Relaxed structures from a DFT study of a vacancy of Si in SiGe (F-43m)

They can include metastable forms and reference structures, such as a clean host or a free molecule. Learned potentials proposed many of the starting structures, and made any amorphous part.

A periodic cell (Ge108Si107, net moment 2 μB), relaxed in HSE06:
215
Lattice="-0.0001 0 -16.6403 16.6402 0 0.0001 0 -16.6402 0" pbc="T T T"
Ge 13.862 -13.866 -16.635
Ge 16.637 -11.103 -16.633
Ge 13.863 -8.323 -16.636
Si 1.384 -15.256 -15.256
Si 6.929 -15.255 -15.258
Si 12.477 -15.257 -15.251
Si 4.156 -12.478 -15.259
Si 9.703 -12.481 -15.255
Si 1.379 -9.694 -15.267
Si 6.929 -9.703 -15.259
Si 4.146 -6.924 -15.272
Si 9.701 -6.93 -15.257
Si 15.25 -6.934 -15.253
Si 1.38 -4.162 -15.265
Si 6.895 -4.161 -15.292
Si 12.479 -4.16 -15.253
Si 4.153 -1.397 -15.269
Si 9.701 -1.391 -15.255
Si 15.253 -1.387 -15.254
Si 15.25 -12.484 -15.243
Si 12.475 -9.706 -15.249
Ge -0.001 -13.87 -13.86
Ge 5.544 -13.867 -13.872
Ge 11.092 -13.866 -13.866
Ge 2.771 -11.084 -13.877
Ge 8.318 -11.091 -13.87
Ge 13.866 -11.09 -13.86
Ge 5.542 -8.311 -13.879
Ge 11.09 -8.315 -13.864
Ge 16.638 -8.316 -13.866
Ge 2.767 -5.542 -13.873
Ge 8.303 -5.542 -13.885
Ge 13.866 -5.545 -13.865
Ge -0.001 -2.776 -13.869
Ge 5.539 -2.776 -13.876
Ge 11.092 -2.773 -13.866
Ge 2.77 -0.009 -13.876
Ge 8.318 0 -13.869
Ge 13.867 -0.002 -13.863
Si 4.158 -15.26 -12.489
Si 9.707 -15.255 -12.481
Si 15.255 -15.26 -12.472
Si 1.387 -12.471 -12.481
Si 6.933 -12.481 -12.484
Si 12.481 -12.481 -12.477
Si 4.158 -9.701 -12.488
Si 9.707 -9.706 -12.48
Si 15.256 -9.701 -12.473
Si 1.387 -6.93 -12.481
Si 6.931 -6.93 -12.487
Si 12.483 -6.93 -12.474
Si 4.158 -4.161 -12.483
Si 9.707 -4.161 -12.48
Si 15.256 -4.161 -12.478
Si 1.387 -1.392 -12.481
Si 6.932 -1.391 -12.487
Si 12.481 -1.391 -12.474
Ge 2.774 -13.87 -11.102
Ge 8.321 -13.866 -11.095
Ge 13.87 -13.867 -11.089
Ge 0.002 -11.084 -11.084
Ge 5.548 -11.09 -11.101
Ge 11.096 -11.091 -11.091
Ge 2.775 -8.316 -11.095
Ge 8.324 -8.315 -11.097
Ge 13.872 -8.311 -11.082
Ge 0.006 -5.542 -11.089
Ge 5.547 -5.545 -11.096
Ge 11.111 -5.542 -11.076
Ge 2.774 -2.776 -11.092
Ge 8.321 -2.773 -11.095
Ge 13.874 -2.775 -11.085
Ge 0.004 -0.009 -11.086
Ge 5.547 -0.002 -11.098
Ge 11.096 0 -11.091
Si 1.389 -15.256 -9.706
Si 6.937 -15.257 -9.71
Si 12.485 -15.255 -9.703
Si 4.163 -12.484 -9.718
Si 9.711 -12.481 -9.706
Si 15.258 -12.478 -9.702
Si 1.395 -9.694 -9.694
Si 6.938 -9.706 -9.712
Si 12.485 -9.703 -9.702
Si 4.164 -6.934 -9.708
Si 9.713 -6.93 -9.704
Si 15.268 -6.924 -9.689
Si 1.394 -4.162 -9.697
Si 6.935 -4.16 -9.708
Si 12.518 -4.161 -9.669
Si 4.161 -1.387 -9.707
Si 9.713 -1.391 -9.706
Si 15.261 -1.396 -9.692
Ge 0.002 -13.871 -8.319
Ge 5.552 -13.866 -8.326
Ge 11.098 -13.867 -8.318
Ge 2.777 -11.103 -8.328
Ge 8.327 -11.09 -8.322
Ge 13.872 -11.089 -8.315
Ge 0.008 -8.302 -8.294
Ge 5.551 -8.323 -8.325
Ge 11.106 -8.311 -8.315
Ge 2.786 -5.547 -8.314
Ge 8.322 -5.545 -8.321
Ge 13.937 -5.538 -8.25
Ge 0.019 -2.774 -8.297
Ge 5.547 -2.771 -8.32
Ge 11.102 -2.775 -8.313
Ge 2.78 -0.003 -8.314
Ge 8.325 -0.002 -8.32
Ge 13.872 -0.004 -8.315
Si 4.163 -15.251 -6.937
Si 9.716 -15.26 -6.932
Si 15.258 -15.258 -6.929
Si 1.389 -12.483 -6.935
Si 6.944 -12.484 -6.937
Si 12.485 -12.478 -6.929
Si 4.174 -9.729 -6.948
Si 9.714 -9.701 -6.932
Si 15.263 -9.702 -6.925
Si 1.417 -6.914 -6.893
Si 6.934 -6.934 -6.938
Si 12.498 -6.924 -6.919
Si 9.71 -4.161 -6.931
Si 4.15 -4.148 -6.923
Si 1.404 -1.399 -6.91
Si 6.933 -1.387 -6.934
Si 12.495 -1.396 -6.927
Si 15.372 -4.158 -6.815
Ge 5.554 -11.103 -5.55
Ge 2.791 -8.353 -5.564
Ge 5.541 -5.548 -5.559
Ge 5.54 -0.003 -5.553
Ge 2.774 -13.869 -5.547
Ge 8.328 -13.87 -5.548
Ge 13.869 -13.871 -5.545
Ge 0.003 -11.099 -5.544
Ge 11.104 -11.084 -5.545
Ge 8.321 -8.316 -5.549
Ge 13.893 -8.302 -5.539
Ge 11.099 -5.542 -5.541
Ge 2.727 -2.835 -5.501
Ge 8.318 -2.776 -5.548
Ge 13.89 -2.774 -5.528
Ge 0.004 -0.007 -5.543
Ge 11.102 -0.009 -5.544
Ge 0.202 -5.507 -5.345
Si 1.387 -15.255 -4.16
Si 6.932 -15.256 -4.163
Si 12.482 -15.256 -4.158
Si 4.161 -12.483 -4.162
Si 9.707 -12.471 -4.16
Si 15.253 -12.483 -4.158
Si 1.387 -9.71 -4.16
Si 6.92 -9.694 -4.168
Si 12.494 -9.694 -4.152
Si 4.12 -6.915 -4.189
Si 9.707 -6.93 -4.16
Si 6.923 -4.162 -4.167
Si 12.491 -4.162 -4.153
Si 4.136 -1.399 -4.178
Si 9.707 -1.392 -4.16
Si 15.294 -6.914 -4.13
Si 15.278 -1.399 -4.143
Ge 2.571 -5.507 -2.976
Ge 0 -13.869 -2.773
Ge 5.545 -13.871 -2.775
Ge 11.086 -13.87 -2.773
Ge 2.771 -11.099 -2.776
Ge 8.31 -11.084 -2.776
Ge 13.86 -11.103 -2.77
Ge 16.623 -8.353 -2.756
Ge 5.521 -8.302 -2.781
Ge 11.093 -8.316 -2.772
Ge 8.315 -5.542 -2.78
Ge 13.873 -5.547 -2.761
Ge 0.046 -2.835 -2.82
Ge 5.523 -2.775 -2.792
Ge 11.096 -2.776 -2.773
Ge 2.77 -0.007 -2.778
Ge 8.312 -0.009 -2.777
Ge 13.873 -0.003 -2.767
Si 4.041 -4.159 -1.506
Si 4.156 -15.258 -1.392
Si 9.698 -15.26 -1.389
Si 15.251 -15.25 -1.384
Si 1.385 -12.483 -1.386
Si 6.929 -12.478 -1.391
Si 12.47 -12.484 -1.384
Si 4.151 -9.702 -1.396
Si 9.7 -9.701 -1.389
Si 15.24 -9.729 -1.373
Si 1.358 -6.914 -1.428
Si 6.916 -6.924 -1.401
Si 12.48 -6.934 -1.383
Si 9.704 -4.161 -1.389
Si 15.264 -4.148 -1.398
Si 1.37 -1.399 -1.412
Si 6.918 -1.397 -1.394
Si 12.481 -1.387 -1.386
Ge 5.477 -5.538 -0.07
Ge 2.772 -13.871 -0.002
Ge 8.316 -13.867 -0.003
Ge 5.542 -11.089 -0.005
Ge 11.086 -11.09 0.001
Ge 2.766 -8.302 -0.026
Ge 8.308 -8.311 -0.005
Ge 11.092 -5.545 0
Ge 16.628 -5.548 -0.007
Ge 2.755 -2.775 -0.024
Ge 8.311 -2.776 -0.008
Ge 13.867 -2.771 0
Ge 5.541 -0.004 -0.006
Ge 11.089 -0.002 0
Ge 16.634 -0.003 -0.007

A periodic cell (Ge108Si107, charge -1, net moment 3 μB), relaxed in HSE06:
215
Lattice="-0.0001 0 -16.6403 16.6402 0 0.0001 0 -16.6402 0" pbc="T T T"
Si 1.386 -15.264 -15.264
Si 6.932 -15.255 -15.256
Si 12.482 -15.256 -15.256
Si 4.158 -12.48 -15.256
Si 9.707 -12.48 -15.255
Si 15.256 -12.481 -15.256
Si 1.388 -9.697 -15.264
Si 6.931 -9.705 -15.256
Si 12.482 -9.705 -15.256
Si 4.156 -6.929 -15.263
Si 9.706 -6.931 -15.256
Si 15.258 -6.929 -15.26
Si 1.387 -4.16 -15.267
Si 6.923 -4.161 -15.264
Si 12.49 -4.159 -15.264
Si 4.155 -1.392 -15.261
Si 9.707 -1.389 -15.256
Si 15.258 -1.391 -15.263
Ge 0.002 -13.871 -13.872
Ge 5.545 -13.867 -13.868
Ge 11.095 -13.868 -13.868
Ge 2.771 -11.089 -13.872
Ge 8.319 -11.093 -13.868
Ge 13.869 -11.093 -13.868
Ge 0.001 -8.317 -13.87
Ge 5.543 -8.316 -13.871
Ge 11.094 -8.318 -13.868
Ge 2.77 -5.544 -13.872
Ge 8.316 -5.545 -13.872
Ge 13.87 -5.546 -13.87
Ge 0.003 -2.776 -13.872
Ge 5.544 -2.774 -13.87
Ge 11.098 -2.775 -13.871
Ge 2.773 -0.003 -13.87
Ge 8.32 -0.002 -13.868
Ge 13.871 -0.004 -13.871
Si 4.158 -15.256 -12.48
Si 9.707 -15.255 -12.48
Si 15.256 -15.256 -12.481
Si 1.387 -12.48 -12.481
Si 6.932 -12.48 -12.481
Si 12.482 -12.48 -12.48
Si 4.158 -9.704 -12.481
Si 9.707 -9.705 -12.48
Si 15.256 -9.704 -12.48
Si 1.387 -6.931 -12.481
Si 6.931 -6.931 -12.481
Si 12.483 -6.931 -12.48
Si 4.157 -4.16 -12.48
Si 9.707 -4.16 -12.48
Si 15.256 -4.16 -12.48
Si 1.387 -1.39 -12.481
Si 6.931 -1.389 -12.48
Si 12.483 -1.389 -12.481
Ge 2.771 -13.871 -11.09
Ge 8.319 -13.868 -11.093
Ge 13.869 -13.867 -11.093
Ge 0.002 -11.089 -11.09
Ge 5.545 -11.093 -11.093
Ge 11.095 -11.093 -11.093
Ge 2.773 -8.317 -11.091
Ge 8.32 -8.318 -11.093
Ge 13.871 -8.316 -11.09
Ge 0.003 -5.544 -11.089
Ge 5.544 -5.546 -11.091
Ge 11.098 -5.545 -11.089
Ge 2.77 -2.776 -11.089
Ge 8.316 -2.775 -11.089
Ge 13.87 -2.774 -11.091
Ge 0.001 -0.003 -11.091
Ge 5.543 -0.004 -11.09
Ge 11.094 -0.002 -11.093
Si 1.388 -15.264 -9.697
Si 6.931 -15.256 -9.705
Si 12.482 -15.255 -9.705
Si 4.158 -12.481 -9.705
Si 9.707 -12.48 -9.706
Si 15.256 -12.48 -9.705
Si 1.386 -9.697 -9.697
Si 6.932 -9.705 -9.705
Si 12.482 -9.705 -9.705
Si 4.155 -6.929 -9.701
Si 9.707 -6.931 -9.705
Si 15.258 -6.929 -9.698
Si 1.387 -4.16 -9.695
Si 6.923 -4.159 -9.697
Si 12.49 -4.161 -9.697
Si 4.156 -1.391 -9.698
Si 9.706 -1.389 -9.705
Si 15.258 -1.392 -9.7
Ge 0.001 -13.87 -8.317
Ge 5.543 -13.871 -8.317
Ge 11.094 -13.867 -8.318
Ge 2.773 -11.091 -8.317
Ge 8.32 -11.093 -8.319
Ge 13.871 -11.09 -8.317
Ge 0.008 -8.299 -8.299
Ge 5.545 -8.318 -8.318
Ge 11.097 -8.316 -8.316
Ge 2.773 -5.546 -8.304
Ge 8.317 -5.546 -8.317
Ge 13.888 -5.539 -8.3
Ge 0 -2.774 -8.304
Ge 5.526 -2.781 -8.299
Ge 11.096 -2.774 -8.317
Ge 2.765 -0.021 -8.3
Ge 8.316 -0.004 -8.317
Ge 13.869 -0.002 -8.318
Si 4.156 -15.262 -6.929
Si 9.706 -15.256 -6.931
Si 15.259 -15.26 -6.929
Si 1.387 -12.48 -6.931
Si 6.931 -12.481 -6.931
Si 12.483 -12.48 -6.931
Si 4.155 -9.7 -6.929
Si 9.707 -9.704 -6.931
Si 15.258 -9.698 -6.929
Si 1.372 -6.89 -6.89
Si 6.927 -6.929 -6.929
Si 12.489 -6.929 -6.929
Si 9.707 -4.16 -6.931
Si 15.297 -4.175 -6.89
Si 4.116 -4.145 -6.89
Si 1.401 -1.43 -6.89
Si 6.925 -1.391 -6.929
Si 12.487 -1.392 -6.929
Ge 2.77 -13.872 -5.544
Ge 8.316 -13.871 -5.545
Ge 13.87 -13.87 -5.547
Ge 0.003 -11.089 -5.544
Ge 5.544 -11.091 -5.546
Ge 11.098 -11.089 -5.545
Ge 2.773 -8.304 -5.547
Ge 8.317 -8.317 -5.546
Ge 13.888 -8.299 -5.539
Ge 5.531 -5.546 -5.547
Ge 11.098 -5.544 -5.544
Ge 8.316 -2.776 -5.544
Ge 13.884 -2.774 -5.547
Ge 0 -0.017 -5.547
Ge 5.526 -0.021 -5.539
Ge 11.096 -0.003 -5.547
Ge 0.124 -5.423 -5.423
Ge 2.649 -2.898 -5.422
Si 1.387 -15.266 -4.16
Si 6.923 -15.264 -4.161
Si 12.49 -15.264 -4.159
Si 4.157 -12.48 -4.16
Si 9.707 -12.48 -4.16
Si 15.256 -12.48 -4.16
Si 1.387 -9.694 -4.16
Si 6.923 -9.697 -4.159
Si 12.49 -9.697 -4.161
Si 9.707 -6.931 -4.16
Si 15.297 -6.89 -4.175
Si 6.921 -4.16 -4.16
Si 12.493 -4.16 -4.16
Si 4.117 -1.43 -4.175
Si 9.707 -1.39 -4.16
Si 4.117 -6.89 -4.146
Si 15.297 -1.43 -4.145
Ge 2.65 -5.423 -2.897
Ge 0.126 -2.899 -2.9
Ge 0.003 -13.872 -2.777
Ge 5.544 -13.87 -2.774
Ge 11.098 -13.871 -2.776
Ge 2.77 -11.089 -2.777
Ge 8.316 -11.089 -2.776
Ge 13.87 -11.091 -2.774
Ge 0 -8.304 -2.774
Ge 5.526 -8.299 -2.781
Ge 11.096 -8.317 -2.774
Ge 8.316 -5.544 -2.777
Ge 13.883 -5.546 -2.774
Ge 5.53 -2.774 -2.774
Ge 11.098 -2.776 -2.777
Ge 2.773 -0.017 -2.774
Ge 8.317 -0.003 -2.774
Ge 13.888 -0.021 -2.782
Si 4.155 -15.26 -1.392
Si 9.707 -15.256 -1.389
Si 15.258 -15.263 -1.391
Si 1.387 -12.48 -1.39
Si 6.931 -12.48 -1.389
Si 12.483 -12.481 -1.389
Si 4.156 -9.698 -1.391
Si 9.706 -9.704 -1.389
Si 15.258 -9.7 -1.392
Si 1.401 -6.89 -1.43
Si 6.925 -6.929 -1.391
Si 12.487 -6.929 -1.392
Si 4.117 -4.175 -1.43
Si 9.707 -4.16 -1.39
Si 15.297 -4.145 -1.431
Si 1.372 -1.43 -1.431
Si 6.927 -1.392 -1.392
Si 12.489 -1.391 -1.391
Ge 2.773 -13.87 -0.004
Ge 8.32 -13.867 -0.002
Ge 13.871 -13.871 -0.004
Ge 0.001 -11.091 -0.004
Ge 5.543 -11.09 -0.004
Ge 11.094 -11.093 -0.002
Ge 2.766 -8.299 -0.021
Ge 8.316 -8.316 -0.004
Ge 13.869 -8.318 -0.002
Ge 0 -5.546 -0.017
Ge 5.526 -5.539 -0.021
Ge 11.096 -5.546 -0.004
Ge 2.773 -2.773 -0.017
Ge 8.317 -2.774 -0.003
Ge 13.888 -2.782 -0.021
Ge 0.008 -0.021 -0.021
Ge 5.545 -0.002 -0.002
Ge 11.098 -0.004 -0.004

A periodic cell (Ge108Si107, charge -2, net moment 2 μB), relaxed in HSE06:
215
Lattice="-0.0001 0 -16.6403 16.6402 0 0.0001 0 -16.6402 0" pbc="T T T"
Ge 5.549 -16.633 -16.632
Ge 13.864 -2.781 -16.634
Si 1.342 -15.365 -15.365
Si 1.433 -4.047 -15.367
Si 6.94 -15.254 -15.254
Si 12.482 -15.254 -15.255
Si 4.143 -12.502 -15.265
Si 9.71 -12.476 -15.254
Si 15.259 -12.498 -15.261
Si 1.386 -9.706 -15.259
Si 6.921 -9.709 -15.257
Si 12.492 -9.705 -15.257
Si 4.154 -6.915 -15.261
Si 9.703 -6.938 -15.254
Si 15.27 -6.911 -15.266
Si 6.931 -4.159 -15.254
Si 12.473 -4.159 -15.254
Si 4.141 -1.417 -15.306
Si 9.706 -1.387 -15.253
Si 15.274 -1.359 -15.307
Ge 0.019 -13.922 -13.922
Ge 5.542 -13.871 -13.871
Ge 11.095 -13.867 -13.867
Ge 2.77 -11.102 -13.874
Ge 8.315 -11.092 -13.869
Ge 13.878 -11.1 -13.872
Ge 0.002 -8.311 -13.874
Ge 5.535 -8.313 -13.872
Ge 11.098 -8.321 -13.869
Ge 2.753 -5.491 -13.923
Ge 8.318 -5.546 -13.867
Ge 13.871 -5.542 -13.871
Ge 0.003 -2.763 -13.915
Ge 5.538 -2.762 -13.884
Ge 11.091 -2.774 -13.863
Ge 2.772 -0.011 -13.915
Ge 8.322 0.001 -13.863
Ge 13.876 -0.011 -13.886
Si 4.143 -15.265 -12.502
Si 9.71 -15.254 -12.476
Si 15.259 -15.261 -12.498
Si 1.379 -12.507 -12.507
Si 6.928 -12.482 -12.483
Si 12.486 -12.481 -12.482
Si 4.153 -9.708 -12.484
Si 9.707 -9.707 -12.482
Si 15.26 -9.705 -12.485
Si 1.394 -6.907 -12.507
Si 6.927 -6.932 -12.481
Si 12.486 -6.931 -12.483
Si 4.154 -4.153 -12.498
Si 9.703 -4.159 -12.476
Si 15.27 -4.148 -12.502
Si 1.387 -1.387 -12.509
Si 6.928 -1.388 -12.485
Si 12.486 -1.385 -12.486
Ge 2.77 -13.874 -11.103
Ge 8.315 -13.869 -11.092
Ge 13.878 -13.872 -11.1
Ge 0.005 -11.104 -11.104
Ge 5.542 -11.094 -11.094
Ge 11.095 -11.095 -11.095
Ge 2.768 -8.31 -11.104
Ge 8.318 -8.318 -11.095
Ge 13.871 -8.32 -11.094
Ge 0.003 -5.54 -11.103
Ge 5.535 -5.541 -11.1
Ge 11.098 -5.545 -11.092
Ge 2.767 -2.768 -11.105
Ge 8.313 -2.771 -11.091
Ge 13.879 -2.772 -11.102
Ge 0.006 -0.005 -11.105
Ge 5.534 -0.001 -11.102
Ge 11.1 -0.002 -11.091
Si 1.386 -15.259 -9.707
Si 6.921 -15.256 -9.709
Si 12.492 -15.256 -9.705
Si 4.153 -12.484 -9.708
Si 9.706 -12.482 -9.707
Si 15.26 -12.484 -9.706
Si 1.386 -9.707 -9.707
Si 6.931 -9.707 -9.707
Si 12.482 -9.707 -9.707
Si 4.153 -6.929 -9.706
Si 9.706 -6.931 -9.707
Si 15.26 -6.929 -9.708
Si 1.386 -4.154 -9.707
Si 6.921 -4.157 -9.705
Si 12.492 -4.157 -9.709
Si 4.151 -1.387 -9.707
Si 9.706 -1.386 -9.707
Si 15.262 -1.387 -9.707
Ge 0.002 -13.874 -8.311
Ge 5.535 -13.872 -8.314
Ge 11.098 -13.869 -8.322
Ge 2.768 -11.104 -8.31
Ge 8.318 -11.095 -8.319
Ge 13.871 -11.094 -8.32
Ge 0.005 -8.31 -8.31
Ge 5.542 -8.32 -8.32
Ge 11.095 -8.318 -8.319
Ge 2.77 -5.54 -8.311
Ge 8.315 -5.545 -8.321
Ge 13.878 -5.541 -8.314
Ge 0.006 -2.768 -8.309
Ge 5.534 -2.772 -8.311
Ge 11.1 -2.771 -8.323
Ge 2.767 -0.005 -8.309
Ge 8.313 -0.002 -8.322
Ge 13.879 -0.001 -8.311
Si 4.154 -15.261 -6.916
Si 9.703 -15.254 -6.938
Si 15.27 -15.265 -6.912
Si 1.393 -12.507 -6.907
Si 6.927 -12.481 -6.932
Si 12.485 -12.482 -6.931
Si 4.153 -9.705 -6.929
Si 9.706 -9.707 -6.931
Si 15.26 -9.708 -6.929
Si 1.379 -6.907 -6.907
Si 6.927 -6.931 -6.931
Si 12.486 -6.932 -6.932
Si 9.71 -4.159 -6.938
Si 15.259 -4.153 -6.915
Si 4.143 -4.148 -6.912
Si 1.386 -1.386 -6.905
Si 6.927 -1.385 -6.928
Si 12.485 -1.388 -6.929
Ge 8.322 -2.774 -5.551
Ge 11.091 0.001 -5.551
Ge 2.753 -13.922 -5.492
Ge 8.318 -13.867 -5.546
Ge 13.87 -13.871 -5.543
Ge 0.002 -11.102 -5.54
Ge 5.535 -11.1 -5.542
Ge 11.098 -11.092 -5.545
Ge 2.77 -8.311 -5.54
Ge 8.315 -8.321 -5.545
Ge 13.878 -8.313 -5.542
Ge 0.02 -5.491 -5.491
Ge 5.542 -5.542 -5.542
Ge 11.095 -5.546 -5.547
Ge 2.77 -2.763 -5.499
Ge 13.875 -2.762 -5.53
Ge 0.001 -0.011 -5.5
Ge 5.537 -0.011 -5.528
Si 6.931 -15.254 -4.159
Si 12.473 -15.254 -4.16
Si 4.154 -12.498 -4.153
Si 9.703 -12.476 -4.159
Si 1.386 -9.706 -4.155
Si 6.921 -9.705 -4.157
Si 12.492 -9.708 -4.157
Si 9.71 -6.938 -4.159
Si 15.259 -6.915 -4.153
Si 6.939 -4.159 -4.16
Si 12.482 -4.159 -4.16
Si 9.707 -1.387 -4.161
Si 15.27 -12.501 -4.149
Si 4.143 -6.911 -4.148
Si 4.139 -1.359 -4.107
Si 15.272 -1.417 -4.108
Si 1.43 -15.365 -4.049
Si 1.34 -4.047 -4.047
Ge 13.864 -16.633 -2.782
Ge 0.002 -13.913 -2.763
Ge 5.537 -13.885 -2.762
Ge 11.091 -13.863 -2.775
Ge 2.767 -11.104 -2.769
Ge 8.313 -11.091 -2.771
Ge 13.879 -11.102 -2.772
Ge 0.006 -8.308 -2.769
Ge 5.534 -8.311 -2.772
Ge 11.1 -8.322 -2.771
Ge 8.322 -5.551 -2.775
Ge 2.771 -5.498 -2.762
Ge 13.875 -5.529 -2.762
Ge 5.549 -2.781 -2.78
Ge 11.095 -2.772 -2.772
Ge 8.318 -0.002 -2.772
Ge 0.096 -2.538 -2.54
Ge 2.677 -0.23 -2.542
Si 4.14 -15.306 -1.414
Si 9.706 -15.253 -1.387
Si 15.273 -15.306 -1.359
Si 1.386 -12.508 -1.387
Si 6.927 -12.485 -1.388
Si 12.486 -12.485 -1.386
Si 4.151 -9.706 -1.387
Si 9.707 -9.707 -1.387
Si 15.262 -9.706 -1.387
Si 1.386 -6.905 -1.387
Si 6.927 -6.928 -1.385
Si 12.486 -6.928 -1.388
Si 9.707 -4.16 -1.387
Si 4.14 -4.107 -1.356
Si 15.273 -4.107 -1.417
Si 6.927 -1.387 -1.387
Si 12.486 -1.386 -1.387
Ge 2.676 -2.538 -0.234
Ge 0.096 -0.231 -0.232
Ge 2.771 -13.914 -0.011
Ge 8.322 -13.863 0.001
Ge 13.875 -13.885 -0.011
Ge 0.006 -11.104 -0.005
Ge 5.534 -11.102 -0.001
Ge 11.1 -11.091 -0.002
Ge 2.767 -8.308 -0.005
Ge 8.313 -8.323 -0.002
Ge 13.879 -8.311 -0.001
Ge 11.091 -5.551 0.001
Ge 0.002 -5.498 -0.011
Ge 5.538 -5.529 -0.011
Ge 8.318 -2.772 -0.002
Ge 11.095 -0.002 -0.002
